Relaxed structures from a DFT study of S at the coincidence interface of Ir(111) with Ta-terminated WC-type TaN(0001)

They can include metastable forms and reference structures, such as a clean host or a free molecule. Learned potentials proposed many of the starting structures, and made any amorphous part.

A slab (Ir96N39STa52, net moment 3.9 μB), relaxed in r2SCAN with the first 42 atoms held:
188
Lattice="10.8748 0 0 -5.4374 9.4178 0 0 0 34.94" pbc="T T F"
N 0.794 2.904 13.614
N 3.691 3.576 13.62
N -1.304 5.081 13.62
N 1.628 5.771 13.597
N 4.528 6.481 13.614
N -0.437 7.926 13.614
N 2.497 8.654 13.62
N 2.89 0.687 13.651
N 5.841 1.395 13.658
N 8.748 2.189 13.658
N 6.608 4.309 13.658
N -3.405 7.219 13.651
N 5.399 9.405 13.651
Ta 4.644 0.145 15.103
Ta 7.623 0.894 15.105
Ta -0.446 1.777 15.103
Ta 2.394 2.377 15.102
Ta 5.282 3.017 15.105
Ta 8.292 3.983 15.105
Ta 0.354 4.648 15.075
Ta 3.237 5.228 15.075
Ta 6.123 5.971 15.103
Ta -1.693 6.804 15.102
Ta 1.293 7.435 15.075
Ta 4.184 8.131 15.102
Ta -3.809 8.91 15.086
Ir 1.628 5.771 17.238
Ir 1.616 1.017 17.322
Ir 0.355 3.316 17.318
Ir 3.124 3.526 17.295
Ir -1.064 5.597 17.295
Ir 4.391 5.895 17.318
Ir 0.139 8.101 17.318
Ir 5.751 8.137 17.322
Ir -2.483 8.158 17.322
Ir 2.824 8.189 17.295
Ir 9.727 0.962 17.374
Ir 4.289 1.16 17.374
Ir 7.18 5.771 17.374
Ir 6.96 1.103 17.509
Ir 8.442 3.304 17.509
Ir 5.795 3.487 17.509
Ta 4.556 0.216 6.505
Ta 7.484 0.942 6.506
Ta -0.464 1.665 6.505
Ta 2.465 2.388 6.504
Ta 5.393 3.113 6.506
Ta 8.319 3.838 6.506
Ta 0.372 4.562 6.5
Ta 3.302 5.287 6.5
Ta 6.229 6.012 6.505
Ta -1.72 6.736 6.504
Ta 1.209 7.462 6.5
Ta 4.138 8.186 6.504
Ta -3.81 8.909 6.507
N 2.883 0.697 7.97
N 5.811 1.423 7.971
N 8.739 2.149 7.971
N 0.792 2.872 7.966
N 3.72 3.595 7.966
N 6.646 4.321 7.971
N -1.302 5.046 7.966
N 1.628 5.77 7.961
N 4.557 6.495 7.966
N -3.393 7.22 7.97
N -0.464 7.944 7.966
N 2.466 8.67 7.966
N 5.394 9.394 7.97
Ta 4.557 0.215 9.36
Ta 7.486 0.942 9.361
Ta -0.463 1.667 9.36
Ta 2.465 2.388 9.357
Ta 5.393 3.112 9.361
Ta 8.318 3.84 9.361
Ta 0.372 4.564 9.351
Ta 3.301 5.286 9.351
Ta 6.227 6.012 9.36
Ta -1.72 6.737 9.357
Ta 1.211 7.462 9.351
Ta 4.139 8.187 9.357
Ta -3.809 8.91 9.362
N 2.886 0.696 10.799
N 5.815 1.421 10.8
N 8.738 2.153 10.799
N 0.792 2.873 10.789
N 3.721 3.59 10.789
N 6.643 4.319 10.799
N -1.307 5.048 10.789
N 1.628 5.771 10.778
N 4.555 6.495 10.789
N -3.395 7.218 10.799
N -0.463 7.943 10.789
N 2.47 8.673 10.789
N 5.394 9.397 10.799
Ta 4.565 0.209 12.232
Ta 7.494 0.944 12.236
Ta -0.461 1.677 12.232
Ta 2.466 2.384 12.226
Ta 5.391 3.104 12.236
Ta 8.312 3.846 12.236
Ta 0.37 4.569 12.212
Ta 3.297 5.282 12.212
Ta 6.218 6.008 12.232
Ta -1.724 6.738 12.226
Ta 1.217 7.461 12.212
Ta 4.142 8.189 12.226
Ta -3.809 8.91 12.234
Ir 0.257 0.257 19.61
Ir 2.976 0.297 19.608
Ir 8.37 0.261 19.646
Ir -1.049 2.59 19.649
Ir 1.658 2.651 19.618
Ir -2.409 4.944 19.646
Ir 0.295 4.965 19.612
Ir 2.993 5.02 19.612
Ir -3.784 7.341 19.608
Ir -1.087 7.307 19.619
Ir 1.596 7.33 19.612
Ir 4.317 7.356 19.619
Ir 5.65 0.266 19.654
Ir 7.064 2.63 19.715
Ir 4.365 2.688 19.65
Ir 5.722 5.044 19.65
Ir 0.288 1.833 21.839
Ir 2.989 1.849 21.841
Ir -1.068 4.182 21.844
Ir 1.645 4.2 21.834
Ir 4.353 4.235 21.844
Ir -2.448 6.55 21.842
Ir 0.261 6.543 21.834
Ir 2.983 6.57 21.836
Ir 5.709 6.581 21.841
Ir -3.811 8.909 21.834
Ir -1.114 8.896 21.838
Ir 1.607 8.897 21.844
Ir 4.344 8.911 21.845
Ir 5.695 1.848 21.866
Ir 8.438 1.834 21.859
Ir 7.075 4.218 21.859
Ir 1.633 1.06 24.081
Ir 4.352 1.06 24.055
Ir 7.056 1.064 24.05
Ir 9.789 1.063 24.077
Ir 0.275 3.415 24.065
Ir 2.991 3.416 24.065
Ir 5.705 3.409 24.051
Ir 8.429 3.416 24.068
Ir -1.091 5.769 24.064
Ir 1.63 5.771 24.055
Ir 4.346 5.774 24.073
Ir 7.063 5.775 24.077
Ir -2.45 8.125 24.081
Ir 0.267 8.123 24.067
Ir 2.986 8.129 24.072
Ir 5.708 8.128 24.08
Ir 0.271 0.271 26.289
Ir 2.98 0.27 26.283
Ir 5.707 0.276 26.272
Ir 8.434 0.273 26.277
Ir -1.086 2.626 26.276
Ir 1.633 2.627 26.277
Ir 4.35 2.629 26.27
Ir 7.065 2.631 26.27
Ir -2.453 4.989 26.274
Ir 0.273 4.985 26.266
Ir 2.993 4.99 26.274
Ir 5.706 4.997 26.278
Ir -3.816 7.345 26.29
Ir -1.094 7.34 26.277
Ir 1.633 7.341 26.274
Ir 4.353 7.346 26.285
Ir 2.997 1.847 28.444
Ir 5.708 1.846 28.442
Ir 8.422 1.848 28.441
Ir 0.272 1.9 28.448
Ir -1.091 4.198 28.443
Ir 1.637 4.199 28.444
Ir 4.352 4.196 28.44
Ir 7.066 4.197 28.44
Ir -2.404 6.527 28.448
Ir 2.947 6.533 28.445
Ir 0.271 6.558 28.444
Ir -1.084 8.911 28.443
Ir 1.626 8.916 28.44
Ir 5.709 6.516 28.532
Ir -3.772 8.929 28.535
Ir 4.313 8.936 28.533
S 5.704 8.125 30.164
